Relaxed structures from a DFT study of interstitial H in amorphous In-Zn oxide (In:Zn = 1:3)

They can include metastable forms and reference structures, such as a clean host or a free molecule. Learned potentials proposed many of the starting structures, and made any amorphous part.

A periodic cell (HIn18O81Zn54, charge -1), relaxed in HSE06:
154
Lattice="12.3941 0 0 0 12.3941 0 0 0 12.3941" pbc="T T T"
Zn 9.24 0.728 0.246
O 10.08 9.37 0.327
Zn 10.456 7.477 0.381
Zn 1.336 8.358 0.455
O 8.738 2.859 0.716
Zn 8.814 4.843 0.788
O 0.67 4.777 0.853
O 8.149 11.67 0.864
O 4.968 10.871 1.006
Zn 1.699 12.016 0.985
O 0.702 1.44 1.145
O 6.824 4.99 1.234
O 7.228 8.88 1.329
Zn 6.34 12.122 1.327
O 5.675 1.674 1.364
In 6.476 7.043 1.527
O 12.134 7.752 1.491
O 0.062 11.107 1.511
O 3.256 4.517 1.659
O 10.038 5.999 1.655
Zn 2.995 6.644 1.918
O 2.496 8.767 1.992
O 10.152 0.879 2.118
Zn 7.11 3.091 2.078
In 1.426 3.184 2.056
Zn 4.052 1.182 2.224
In 11.301 9.599 2.167
Zn 10.19 2.784 2.286
Zn 3.751 10.24 2.323
In 12.117 5.807 2.432
Zn 11.944 0.346 2.484
O 2.894 12.053 2.578
O 4.815 6.721 2.743
Zn 4.73 4.663 2.947
Zn 8.782 12.084 2.854
O 11.917 3.563 2.951
Zn 8.033 9.175 2.981
O 6.848 12.283 3.229
O 2.736 2.163 3.285
O 8.834 3.794 3.268
O 7.801 7.188 3.337
O 9.655 10.258 3.296
O 1.592 6.296 3.363
O 5.905 3.233 3.697
Zn 1.615 8.319 3.663
In 9.152 5.721 3.763
H 8.367 1.539 3.863
O 12.239 9.047 4.078
O 4.602 9.808 4.059
O 11.131 5.812 4.349
Zn 6.016 11.024 4.341
O 0.03 0.206 4.361
Zn 2.121 0.391 4.353
Zn 4.716 7.829 4.352
Zn 6.665 1.503 4.454
Zn 3.451 3.089 4.809
O 7.431 9.685 4.835
Zn 8.935 2.686 4.934
Zn 11.945 3.928 4.886
O 4.205 4.845 4.938
Zn 0.275 10.703 5.004
Zn 11.457 7.576 5.215
O 2.877 8.009 5.174
Zn 7.594 7.471 5.285
O 1.464 3.891 5.408
In 2.281 5.877 5.366
Zn 6.178 4.3 5.485
In 9.479 10.136 5.455
O 9.236 12.25 5.543
O 7.895 5.503 5.62
O 2.088 11.135 5.572
Zn 3.492 9.847 5.721
O 6.039 0.114 5.78
O 10.663 2.769 5.83
O 9.601 8.019 5.762
O 3.24 1.504 5.925
O 5.793 7.666 6.029
In 11.12 0.62 6.135
O 7.35 2.749 6.069
O 0.503 6.895 6.295
O 11.289 10.723 6.428
Zn 6.4 9.445 6.63
Zn 7.72 12.067 6.661
O 0.607 0.819 7.098
In 1.688 2.552 7.052
O 4.844 10.479 7.126
In 4.546 0.398 7.212
O 3.047 6.174 7.348
O 8.158 9.812 7.404
Zn 4.964 6.577 7.455
Zn 1.796 7.836 7.478
Zn 1.712 11.476 7.467
O 5.947 4.868 7.663
In 8.072 5.126 7.668
Zn 9.24 8.128 7.741
Zn 7.441 2.049 7.839
Zn 10.566 3.289 7.8
Zn 11.81 6.311 7.807
O 0.24 3.838 8.009
O 10.22 5.292 8.137
O 2.349 9.509 8.148
O 10.576 1.283 8.276
Zn 11.272 10.095 8.293
O 5.595 1.786 8.446
O 7.718 0.024 8.523
O 11.001 8.172 8.523
O 2.983 3.187 8.584
O 3.084 12.358 8.628
O 8.573 3.345 8.703
Zn 4.254 9.498 8.674
In 2.093 5.127 8.916
O 8.132 6.94 8.852
Zn 12.253 0.563 8.953
O 0.951 6.868 9.027
O 5.152 7.783 9.025
O 0.382 11.121 8.971
In 4.95 3.711 9.109
Zn 8.171 10.508 9.23
Zn 9.652 0.312 9.721
O 10.045 10.749 9.678
Zn 0.038 3.203 9.803
Zn 9.606 6.093 9.918
Zn 6.541 0.695 9.979
Zn 6.873 7.884 10.063
O 3.853 5.324 10.243
Zn 12.119 7.814 10.159
In 1.815 10.281 10.178
O 0.821 1.514 10.296
In 2.889 1.135 10.37
O 3.737 9.484 10.633
O 7.303 9.64 10.641
O 1.11 4.577 10.664
In 8.794 3.116 10.843
O 6.162 3.414 10.807
O 8.254 1.148 10.856
In 4.116 7.376 10.873
O 4.955 0.435 10.957
O 10.964 3.209 11.146
O 8.493 5.14 11.232
O 11.002 6.553 11.164
O 0.404 9.232 11.314
O 10.79 0.145 11.517
Zn 11.018 10.589 11.467
Zn 6.495 5.095 11.621
O 2.39 11.771 11.576
O 3.301 2.651 11.739
Zn 11.87 4.904 11.737
O 5.996 6.959 11.722
Zn 4.355 11.079 11.67
Zn 12.051 1.51 11.924
Zn 5.174 2.198 11.999
In 2.68 4.661 12.012
O 2.686 6.885 12.316
Zn 8.095 9.935 12.376

A periodic cell (HIn18O81Zn54, charge -1), relaxed in r2SCAN:
154
Lattice="12.3941 0 0 0 12.3941 0 0 0 12.3941" pbc="T T T"
Zn 8.081 9.917 0.021
H 4.81 4.802 0.121
Zn 9.236 0.737 0.321
Zn 10.497 7.438 0.377
O 10.018 9.293 0.382
Zn 1.369 8.299 0.451
Zn 8.952 4.8 0.624
O 8.788 2.804 0.698
O 0.675 4.735 0.88
O 8.205 11.632 0.942
Zn 1.555 11.947 0.924
O 0.623 1.396 1.15
O 4.788 11.43 1.216
O 12.23 11.074 1.298
O 5.71 1.748 1.383
O 7.108 5.05 1.355
O 7.036 9.018 1.417
Zn 6.505 12.303 1.361
In 6.506 7.059 1.532
O 12.16 7.716 1.496
O 10.099 5.912 1.635
O 3.117 4.511 1.879
Zn 3.975 0.866 2.022
Zn 7.123 3.114 2.037
Zn 3.001 6.624 1.96
O 2.52 8.74 2
In 1.458 3.102 2.058
O 10.122 0.873 2.24
In 11.288 9.523 2.222
Zn 10.273 2.766 2.291
Zn 3.677 10.258 2.358
Zn 11.923 0.282 2.478
In 12.172 5.766 2.457
O 2.576 11.883 2.599
O 4.844 6.689 2.768
O 11.95 3.509 2.996
Zn 4.694 4.637 2.988
Zn 7.993 9.213 3.016
Zn 8.892 12.061 3.076
O 2.822 1.991 3.227
O 7.007 0.126 3.309
O 8.839 3.559 3.351
O 1.587 6.351 3.425
O 7.857 7.216 3.362
O 9.666 10.199 3.366
In 9.111 5.604 3.576
O 5.984 3.34 3.707
Zn 1.653 8.344 3.712
O 4.651 9.843 4.023
O 12.252 9.019 4.123
Zn 6.033 11.115 4.215
O 11.075 5.761 4.337
Zn 4.795 7.846 4.345
O 12.387 0.14 4.357
Zn 2.084 0.346 4.358
Zn 6.401 1.595 4.45
Zn 3.386 3.032 4.735
O 7.414 9.821 4.843
Zn 11.962 3.942 4.913
O 4.183 4.769 4.986
Zn 0.248 10.668 5.072
Zn 8.938 3.054 5.193
Zn 11.434 7.503 5.223
O 2.962 8.021 5.181
Zn 7.711 7.336 5.332
O 1.476 3.864 5.392
In 2.314 5.869 5.384
O 9.209 12.334 5.35
Zn 6.133 4.297 5.538
In 9.445 10.128 5.534
O 7.996 5.304 5.592
O 2.079 11.088 5.611
O 5.896 0.114 5.69
Zn 3.545 9.853 5.723
O 9.596 7.978 5.795
O 3.204 1.477 5.923
O 10.694 2.81 5.904
O 7.322 2.529 5.988
O 5.91 7.618 6.009
In 11.099 0.637 6.12
O 0.522 6.889 6.305
O 11.229 10.768 6.485
Zn 7.662 12.238 6.46
Zn 6.451 9.454 6.601
O 0.597 0.811 7.095
In 1.709 2.542 7.072
O 4.876 10.444 7.134
In 4.508 0.358 7.222
O 3.083 6.18 7.357
O 8.209 9.748 7.427
Zn 4.994 6.604 7.475
Zn 1.814 7.825 7.519
Zn 1.704 11.443 7.488
O 5.988 4.853 7.583
In 8.11 5.16 7.711
Zn 7.459 1.99 7.843
Zn 11.848 6.276 7.827
Zn 9.29 8.123 7.795
Zn 10.608 3.268 7.895
O 0.289 3.867 8.038
O 10.255 5.271 8.179
O 2.403 9.47 8.219
O 10.557 1.249 8.287
O 5.6 1.766 8.403
Zn 11.265 10.102 8.365
O 7.671 12.366 8.372
O 11.059 8.167 8.527
O 8.58 3.308 8.63
O 3.009 3.099 8.659
Zn 4.323 9.515 8.73
O 3.072 12.305 8.66
Zn 12.258 0.552 8.949
O 8.174 6.943 8.89
In 2.15 5.113 8.956
O 5.223 7.798 9.032
O 0.405 11.109 8.984
In 5.009 3.696 9.088
O 0.965 6.834 9.057
Zn 8.195 10.543 9.211
Zn 9.734 0.272 9.8
Zn 0.098 3.221 9.832
O 10.064 10.72 9.775
Zn 6.542 0.601 9.911
Zn 9.632 6.051 9.963
O 3.951 5.336 10.121
Zn 6.947 7.914 10.101
Zn 12.142 7.823 10.173
In 1.86 10.257 10.202
O 0.802 1.493 10.311
In 2.889 1.148 10.374
O 1.259 4.51 10.746
O 3.842 9.517 10.721
O 7.311 9.703 10.656
O 8.237 1.048 10.818
In 8.675 3.059 10.794
O 6.286 3.327 10.757
O 4.981 0.416 10.937
In 4.208 7.357 10.906
O 10.955 3.235 11.102
O 8.431 5.102 11.171
O 11.048 6.516 11.17
O 0.431 9.21 11.349
O 10.767 0.177 11.581
O 2.393 11.759 11.597
Zn 11.972 4.893 11.735
O 6.124 7.009 11.732
Zn 11.074 10.623 11.678
Zn 6.347 5.014 11.79
Zn 4.372 11.125 11.767
Zn 11.999 1.592 11.925
O 3.304 2.525 11.886
Zn 5.229 2.182 11.982
In 2.908 4.619 12.083
O 2.739 6.87 12.331

A periodic cell (HIn18O81Zn54, charge -1), relaxed in HSE06:
154
Lattice="12.3941 0 0 0 12.3941 0 0 0 12.3941" pbc="T T T"
Zn 8.079 9.908 0.035
H 4.799 4.78 0.134
Zn 9.228 0.744 0.319
Zn 10.516 7.441 0.377
O 10.033 9.298 0.385
Zn 1.375 8.29 0.455
Zn 8.934 4.809 0.623
O 8.797 2.818 0.701
O 0.653 4.737 0.89
O 8.191 11.638 0.938
Zn 1.554 11.947 0.935
O 0.626 1.403 1.147
O 4.794 11.399 1.206
O 7.09 5.051 1.333
O 12.238 11.081 1.328
O 5.692 1.747 1.382
O 7.064 8.977 1.423
Zn 6.486 12.3 1.373
In 6.492 7.045 1.527
O 12.16 7.722 1.509
O 10.097 5.915 1.629
O 3.102 4.498 1.863
Zn 3.972 0.886 2.038
Zn 7.111 3.127 2.039
Zn 3.001 6.614 1.956
O 2.521 8.741 2.002
In 1.44 3.111 2.051
O 10.111 0.875 2.244
In 11.296 9.53 2.218
Zn 10.256 2.767 2.302
Zn 3.683 10.259 2.367
Zn 11.915 0.296 2.479
In 12.173 5.77 2.455
O 2.602 11.903 2.599
O 4.844 6.687 2.762
O 11.948 3.51 2.996
Zn 4.676 4.632 2.99
Zn 8.005 9.171 3.033
Zn 8.881 12.034 3.038
O 2.792 2.011 3.227
O 7.003 0.12 3.315
O 8.834 3.585 3.356
O 1.586 6.339 3.426
O 7.85 7.181 3.37
O 9.669 10.183 3.36
In 9.132 5.612 3.564
O 5.975 3.331 3.71
Zn 1.649 8.331 3.706
O 4.655 9.843 4.03
O 12.255 9.029 4.113
Zn 6.043 11.113 4.245
O 11.079 5.773 4.319
Zn 4.789 7.844 4.347
O 12.378 0.148 4.362
Zn 2.07 0.351 4.36
Zn 6.431 1.588 4.466
Zn 3.349 3.038 4.745
O 7.421 9.813 4.843
Zn 11.964 3.932 4.907
O 4.171 4.769 4.979
Zn 0.241 10.677 5.071
Zn 8.932 3.113 5.211
Zn 11.438 7.515 5.209
O 2.959 8.017 5.179
Zn 7.72 7.309 5.336
O 1.472 3.875 5.418
In 2.311 5.873 5.387
O 9.213 12.314 5.38
Zn 6.129 4.287 5.541
In 9.446 10.129 5.526
O 8.018 5.286 5.613
O 2.072 11.087 5.615
O 5.911 0.11 5.717
Zn 3.542 9.859 5.716
O 9.595 7.988 5.792
O 3.201 1.481 5.932
O 10.689 2.806 5.899
O 7.325 2.534 5.993
O 5.919 7.604 6.006
In 11.092 0.637 6.124
O 0.518 6.891 6.296
O 11.224 10.765 6.478
Zn 7.673 12.208 6.495
Zn 6.448 9.437 6.597
O 0.594 0.819 7.084
In 1.702 2.543 7.079
O 4.874 10.437 7.133
In 4.511 0.379 7.218
O 3.08 6.188 7.35
O 8.207 9.76 7.421
Zn 4.995 6.597 7.48
Zn 1.814 7.819 7.514
Zn 1.714 11.451 7.493
O 5.993 4.848 7.592
In 8.109 5.156 7.724
Zn 7.457 2.006 7.848
Zn 11.847 6.282 7.821
Zn 9.292 8.126 7.79
Zn 10.628 3.272 7.889
O 0.278 3.843 8.052
O 10.25 5.282 8.169
O 2.392 9.466 8.231
O 10.569 1.247 8.287
O 5.595 1.773 8.402
Zn 11.27 10.116 8.36
O 7.681 12.384 8.4
O 11.059 8.18 8.526
O 3.012 3.154 8.612
O 8.589 3.317 8.636
O 3.083 12.331 8.648
Zn 4.309 9.507 8.725
Zn 12.272 0.555 8.938
O 8.173 6.942 8.879
In 2.161 5.126 8.955
O 0.962 6.822 9.044
O 5.216 7.797 9.037
O 0.416 11.11 8.99
In 4.999 3.698 9.084
Zn 8.197 10.54 9.213
Zn 9.718 0.287 9.79
O 10.064 10.736 9.767
Zn 6.541 0.638 9.922
Zn 0.155 3.217 9.855
Zn 9.639 6.05 9.951
O 3.955 5.348 10.115
Zn 6.939 7.907 10.099
Zn 12.144 7.813 10.163
In 1.853 10.239 10.205
O 0.823 1.479 10.309
In 2.894 1.103 10.395
O 6.27 3.329 10.739
O 3.828 9.502 10.719
O 7.331 9.686 10.659
O 8.241 1.084 10.825
In 8.711 3.071 10.793
O 1.281 4.534 10.752
O 4.978 0.407 10.94
In 4.208 7.355 10.907
O 10.973 3.238 11.092
O 8.442 5.095 11.159
O 11.046 6.521 11.167
O 0.445 9.192 11.342
O 10.758 0.18 11.581
O 2.389 11.735 11.597
Zn 11.978 4.897 11.729
O 6.109 7.003 11.734
Zn 11.038 10.627 11.655
O 3.301 2.528 11.843
Zn 6.346 5.012 11.768
Zn 4.372 11.11 11.764
Zn 12.005 1.579 11.913
Zn 5.218 2.19 11.978
In 2.927 4.616 12.073
O 2.751 6.865 12.329

A periodic cell (HIn18O81Zn54, charge -1), relaxed in r2SCAN:
154
Lattice="12.3941 0 0 0 12.3941 0 0 0 12.3941" pbc="T T T"
O 2.736 6.92 0.01
Zn 8.07 9.878 0.02
Zn 9.25 0.708 0.326
Zn 10.448 7.426 0.4
O 10.012 9.295 0.385
Zn 1.301 8.32 0.482
O 8.842 2.803 0.705
Zn 8.892 4.784 0.68
O 0.728 4.765 0.841
O 8.195 11.608 0.927
Zn 1.566 11.972 0.969
O 0.633 1.42 1.16
O 6.945 4.936 1.245
O 12.243 11.091 1.319
O 4.779 11.511 1.254
O 5.728 1.773 1.384
O 7.003 8.973 1.41
Zn 6.527 12.332 1.365
O 12.124 7.705 1.511
In 6.576 6.976 1.622
O 3.285 4.54 1.712
O 10.072 5.886 1.66
In 1.521 3.127 2.008
Zn 3.021 6.606 2.016
O 2.509 8.773 2.003
Zn 4.012 0.875 2.098
Zn 7.135 3.068 2.067
Zn 10.303 2.776 2.245
In 11.279 9.54 2.215
O 10.126 0.873 2.255
In 12.169 5.757 2.448
Zn 3.68 10.286 2.379
Zn 11.933 0.294 2.5
O 2.576 11.904 2.656
O 4.867 6.675 2.814
O 11.987 3.535 2.949
Zn 4.737 4.612 2.995
Zn 7.99 9.223 2.986
Zn 8.894 12.08 3.106
O 2.861 2.055 3.199
O 7.004 0.124 3.324
O 8.85 3.542 3.339
O 7.924 7.187 3.336
O 1.604 6.317 3.405
O 9.655 10.213 3.355
O 5.991 3.289 3.746
In 9.165 5.571 3.679
Zn 1.648 8.339 3.717
O 4.643 9.861 4.045
O 12.243 9.017 4.114
Zn 6.058 11.098 4.241
Zn 4.785 7.867 4.347
O 0.003 0.139 4.375
Zn 2.093 0.336 4.404
O 11.13 5.743 4.362
Zn 6.423 1.551 4.535
Zn 3.428 3.019 4.759
O 7.422 9.76 4.831
Zn 12.005 3.903 4.89
O 4.192 4.771 4.972
Zn 8.977 2.9 5.134
Zn 0.256 10.655 5.077
Zn 11.44 7.513 5.218
O 2.951 8.012 5.178
Zn 7.7 7.369 5.304
O 1.507 3.836 5.386
In 2.314 5.857 5.38
O 9.195 12.325 5.383
Zn 6.167 4.29 5.525
In 9.463 10.111 5.508
O 7.984 5.348 5.586
O 2.072 11.068 5.642
O 5.965 0.046 5.768
O 9.596 7.976 5.805
Zn 3.536 9.838 5.752
O 3.228 1.429 5.901
O 10.725 2.778 5.873
O 7.365 2.537 6.002
O 5.902 7.622 5.992
In 11.105 0.607 6.135
O 0.531 6.907 6.291
O 11.23 10.747 6.492
Zn 6.42 9.445 6.603
Zn 7.705 12.086 6.588
O 0.594 0.787 7.11
In 1.723 2.497 7.059
In 4.51 0.281 7.247
O 4.842 10.385 7.192
O 3.078 6.168 7.345
Zn 5.004 6.58 7.416
O 8.179 9.815 7.413
Zn 1.809 7.846 7.518
Zn 1.691 11.424 7.519
O 5.991 4.821 7.554
In 8.118 5.151 7.697
Zn 7.515 1.95 7.832
Zn 10.607 3.274 7.849
Zn 11.803 6.343 7.799
Zn 9.234 8.147 7.794
O 0.302 3.839 7.994
O 10.26 5.269 8.167
O 10.541 1.258 8.286
O 2.376 9.483 8.256
O 5.636 1.727 8.375
Zn 11.243 10.099 8.384
O 7.729 12.362 8.482
O 3.011 3.11 8.648
O 8.579 3.308 8.649
O 11.002 8.166 8.553
O 3.03 12.368 8.671
Zn 4.291 9.322 8.762
In 2.093 5.115 8.875
O 8.139 6.938 8.879
Zn 12.237 0.563 8.967
In 5.031 3.637 9.028
O 0.927 6.847 9.015
O 0.367 11.12 9.016
O 5.127 7.616 9.059
Zn 8.148 10.467 9.274
Zn 9.671 0.253 9.774
Zn 0.035 3.247 9.792
O 10.021 10.699 9.79
Zn 9.644 6.129 9.937
H 4.363 6.196 9.906
Zn 6.546 0.664 9.953
O 3.982 5.302 10.114
Zn 6.771 7.827 10.071
Zn 12.171 7.846 10.179
In 1.871 10.35 10.229
In 2.869 1.283 10.346
O 0.785 1.55 10.3
O 1.177 4.589 10.658
O 7.259 9.587 10.68
O 3.909 9.774 10.69
In 8.788 3.065 10.802
O 6.223 3.425 10.776
O 4.946 0.606 10.941
O 8.232 1.091 10.866
O 10.976 3.241 11.127
O 8.512 5.111 11.177
O 11.047 6.557 11.178
O 0.437 9.251 11.351
O 10.768 0.174 11.557
Zn 6.512 5.106 11.608
Zn 11.065 10.614 11.648
O 2.365 11.898 11.617
Zn 11.924 4.915 11.734
O 3.312 2.77 11.782
O 6.084 6.955 11.817
Zn 4.343 11.364 11.785
Zn 12.02 1.563 11.925
Zn 5.187 2.304 12.039
In 2.735 4.791 12.032
In 4.397 8.263 12.1

A periodic cell (HIn18O81Zn54, charge -1), relaxed in HSE06:
154
Lattice="12.3941 0 0 0 12.3941 0 0 0 12.3941" pbc="T T T"
O 2.731 6.904 0.029
Zn 8.085 9.876 0.031
Zn 9.251 0.733 0.311
Zn 10.466 7.437 0.399
O 10.042 9.31 0.39
Zn 1.309 8.297 0.491
O 8.87 2.821 0.699
Zn 8.88 4.796 0.672
O 0.713 4.757 0.847
O 8.187 11.635 0.918
Zn 1.569 11.966 0.98
O 0.641 1.427 1.16
O 6.95 4.953 1.236
O 12.245 11.1 1.344
O 4.767 11.54 1.254
O 5.727 1.799 1.377
O 7.105 8.928 1.425
Zn 6.509 12.352 1.367
O 12.117 7.701 1.529
O 10.075 5.887 1.649
In 6.531 6.983 1.595
O 3.272 4.517 1.702
In 1.512 3.133 2.004
Zn 3.016 6.605 2.016
O 2.46 8.775 2.043
Zn 4.003 0.879 2.103
Zn 7.12 3.097 2.068
In 11.301 9.543 2.216
O 10.124 0.872 2.251
Zn 10.291 2.773 2.256
In 12.168 5.753 2.445
Zn 3.683 10.271 2.366
Zn 11.93 0.307 2.506
O 2.581 11.901 2.664
O 4.862 6.655 2.821
O 11.989 3.536 2.949
Zn 4.715 4.604 3.006
Zn 8.027 9.15 3.031
Zn 8.875 12.015 2.985
O 2.844 2.063 3.187
O 7.01 0.108 3.322
O 8.846 3.558 3.341
O 1.598 6.29 3.414
O 7.889 7.133 3.351
O 9.672 10.195 3.356
In 9.169 5.572 3.647
Zn 1.63 8.315 3.741
O 5.986 3.281 3.756
O 4.646 9.855 4.041
O 12.231 9.02 4.118
O 11.115 5.75 4.338
Zn 4.775 7.862 4.346
Zn 6.069 11.089 4.259
O 12.382 0.144 4.386
Zn 2.079 0.321 4.408
Zn 6.469 1.537 4.535
Zn 3.391 3.009 4.763
O 7.431 9.757 4.837
Zn 12.004 3.897 4.885
O 4.174 4.752 4.975
Zn 0.242 10.661 5.084
Zn 8.968 2.981 5.162
Zn 11.427 7.514 5.207
O 2.946 8.001 5.193
Zn 7.712 7.324 5.316
O 1.498 3.829 5.41
In 2.308 5.842 5.38
O 9.201 12.303 5.446
Zn 6.164 4.266 5.537
In 9.459 10.125 5.507
O 8.021 5.308 5.608
O 2.059 11.061 5.645
Zn 3.533 9.845 5.736
O 5.973 0.046 5.779
O 9.587 7.99 5.806
O 3.218 1.424 5.905
O 10.72 2.779 5.872
O 7.367 2.53 6.008
O 5.914 7.599 5.973
In 11.093 0.608 6.146
O 0.517 6.895 6.276
O 11.227 10.736 6.494
Zn 6.41 9.415 6.604
Zn 7.699 12.057 6.621
O 0.586 0.788 7.101
In 1.719 2.486 7.071
In 4.518 0.299 7.237
O 4.84 10.392 7.174
O 3.071 6.159 7.331
Zn 5.002 6.567 7.406
O 8.165 9.824 7.414
Zn 1.816 7.835 7.493
Zn 1.705 11.419 7.529
O 5.997 4.809 7.562
In 8.116 5.147 7.717
Zn 7.506 1.965 7.842
Zn 10.632 3.283 7.846
Zn 11.797 6.359 7.799
Zn 9.228 8.156 7.795
O 0.3 3.817 8.007
O 10.257 5.277 8.164
O 2.358 9.482 8.24
O 10.561 1.264 8.298
O 5.626 1.739 8.377
Zn 11.255 10.108 8.385
O 7.721 12.38 8.507
O 3.038 0.019 8.645
O 3.007 3.152 8.61
O 10.995 8.176 8.558
O 8.59 3.315 8.65
Zn 4.275 9.33 8.752
In 2.095 5.126 8.868
O 8.136 6.935 8.87
Zn 12.257 0.56 8.962
In 5.009 3.643 9.027
O 0.928 6.845 8.995
O 5.152 7.641 9
O 0.384 11.118 9.034
Zn 8.155 10.474 9.276
Zn 9.662 0.267 9.765
Zn 0.101 3.243 9.816
O 10.027 10.719 9.78
Zn 9.644 6.141 9.927
H 4.356 6.209 9.911
Zn 6.542 0.706 9.967
O 3.968 5.321 10.094
Zn 6.741 7.839 10.085
Zn 12.179 7.836 10.172
In 1.873 10.322 10.235
O 0.811 1.536 10.299
In 2.881 1.245 10.367
O 1.19 4.625 10.659
O 7.292 9.585 10.683
O 3.889 9.774 10.657
In 8.849 3.077 10.793
O 6.186 3.439 10.758
O 8.241 1.134 10.862
O 4.942 0.597 10.953
O 11.005 3.244 11.116
O 8.527 5.096 11.16
O 11.043 6.564 11.176
O 0.451 9.233 11.35
O 10.767 0.182 11.553
Zn 6.525 5.11 11.587
Zn 11.055 10.622 11.634
O 2.359 11.883 11.616
O 3.307 2.787 11.733
Zn 11.929 4.925 11.728
O 6.07 6.944 11.797
Zn 4.339 11.337 11.782
Zn 12.039 1.548 11.916
Zn 5.17 2.316 12.033
In 2.737 4.804 12.029
In 4.398 8.337 12.203
